Relaxed surfaces of RbNbS2 (P63/mmc)

Miller indices refer to the conventional cell with roughly a = 3.5 Å, c = 16.0 Å. A slab's termination, or an adsorbate's site, needn't be the most stable one. Unless it was free, the lattice is the bulk crystal's, which may come from another functional.

A (0001) slab (4 Nb, 4 Rb and 8 S atoms), relaxed in r2SCAN:
16
Lattice="3.4856 0 0 0 6.0373 0 0 0 32.0487" pbc="T T F"
Rb 0 0.034 8.1
S 1.743 1.015 10.486
S 0 4.014 10.463
Nb 1.743 3.03 11.98
Nb 0 6.027 11.988
S 1.743 1.009 13.513
S 0 4.023 13.513
Rb 0 0 16.021
Rb 1.743 3.018 16.028
S 0 2.009 18.536
S 1.743 5.033 18.535
Nb 1.743 3.028 20.06
Nb 0 6.026 20.068
S 0 2.003 21.562
S 1.743 5.042 21.586
Rb 1.743 2.985 23.949

A (0001) slab (2 Nb, 2 Rb and 4 S atoms), relaxed in r2SCAN with the first 3 atoms held:
8
Lattice="3.4856 0 0 -1.7428 3.0186 0 0 0 29.5394" pbc="T T F"
Nb 0 0 11.987
S 1.743 1.006 13.515
Rb 0 0 16.024
Rb 0 0 8.005
S 1.743 1.006 10.454
S 0 2.012 18.506
Nb 0 0 20.057
S 0 2.012 21.526
